Relaxed structures from a DFT study of rutile TiO2 with 2 Al for Ti and 1 O vacancy in 8 formula units; lowest arrangement found, (110) film at +2% biaxial strain

They can include metastable forms, forms that only their symmetry keeps from distorting, and reference structures, such as a clean host or a free molecule. Many lattices were held, and may come from another functional. Learned potentials proposed many of the starting structures, and made any amorphous part.

A crystal, started in the rutile structure (Al2Ti6O15), relaxed in PBEsol while clamped as a (110) film:
{"group": "Cm", "cell": {"a": 13.581, "b": 6.451, "c": 6.455, "beta": 117.67}, "sites": [["Al", "2a", 0.3654, 0.5, 0.3684], ["Al", "2a", 0.3944, 0, 0.9235], ["O", "2a", 0.0065, 0.5, 0.2176], ["O", "2a", 0.2499, 0.5, 0.4512], ["O", "2a", 0.2509, 0.5, 0.0584], ["O", "2a", 0.2533, 0, 0.905], ["O", "2a", 0.486, 0.5, 0.6871], ["O", "2a", 0.4925, 0.5, 0.3083], ["O", "2a", 0.4971, 0, 0.8107], ["O", "4b", 0.1248, 0.298, 0.6318], ["O", "4b", 0.1293, 0.1911, 0.1281], ["O", "4b", 0.3667, 0.1935, 0.3711], ["O", "4b", 0.3772, 0.2977, 0.8823], ["Ti", "2a", 0.0986, 0, 0.6226], ["Ti", "2a", 0.1299, 0.5, 0.1567], ["Ti", "2a", 0.241, 0.5, 0.759], ["Ti", "2a", 0.245, 0, 0.1807], ["Ti", "2a", 0.4854, 0, 0.5127], ["Ti", "2a", 0.4877, 0.5, 0.0044]]}

A crystal, started in the rutile structure (Al2Ti6O15), relaxed in r2SCAN+rVV10 while clamped as a (110) film:
{"group": "Cm", "cell": {"a": 13.589, "b": 6.442, "c": 6.431, "beta": 117.52}, "sites": [["Al", "2a", 0.1026, 0.5, 0.0778], ["Al", "2a", 0.1313, 0, 0.6309], ["O", "2a", 0.0056, 0, 0.6931], ["O", "2a", 0.0102, 0, 0.3133], ["O", "2a", 0.2427, 0.5, 0.0937], ["O", "2a", 0.2456, 0, 0.9408], ["O", "2a", 0.2464, 0, 0.5488], ["O", "2a", 0.4914, 0, 0.7844], ["O", "2a", 0.4995, 0, 0.1887], ["O", "4b", 0.12, 0.2027, 0.1191], ["O", "4b", 0.13, 0.3061, 0.6279], ["O", "4b", 0.3679, 0.3092, 0.8708], ["O", "4b", 0.3721, 0.202, 0.3695], ["Ti", "2a", 0.008, 0, 0.9945], ["Ti", "2a", 0.0099, 0.5, 0.4869], ["Ti", "2a", 0.2504, 0.5, 0.8166], ["Ti", "2a", 0.2536, 0, 0.2404], ["Ti", "2a", 0.367, 0, 0.8443], ["Ti", "2a", 0.3977, 0.5, 0.3784]]}

A crystal, started in the rutile structure (Al2Ti6O15), relaxed in LDA while clamped as a (110) film:
{"group": "Cm", "cell": {"a": 13.483, "b": 6.401, "c": 6.387, "beta": 117.65}, "sites": [["Al", "2a", 0.1026, 0.5, 0.0776], ["Al", "2a", 0.1314, 0, 0.6309], ["O", "2a", 0.0047, 0, 0.692], ["O", "2a", 0.0111, 0, 0.3123], ["O", "2a", 0.2435, 0.5, 0.0948], ["O", "2a", 0.2462, 0, 0.9416], ["O", "2a", 0.247, 0, 0.5482], ["O", "2a", 0.4904, 0, 0.7819], ["O", "2a", 0.4984, 0, 0.1874], ["O", "4b", 0.1201, 0.2025, 0.1186], ["O", "4b", 0.13, 0.3062, 0.6286], ["O", "4b", 0.368, 0.3092, 0.8719], ["O", "4b", 0.3723, 0.2019, 0.3686], ["Ti", "2a", 0.0073, 0, 0.9936], ["Ti", "2a", 0.0092, 0.5, 0.4881], ["Ti", "2a", 0.2505, 0.5, 0.8167], ["Ti", "2a", 0.2537, 0, 0.2426], ["Ti", "2a", 0.3672, 0, 0.8481], ["Ti", "2a", 0.3978, 0.5, 0.3761]]}
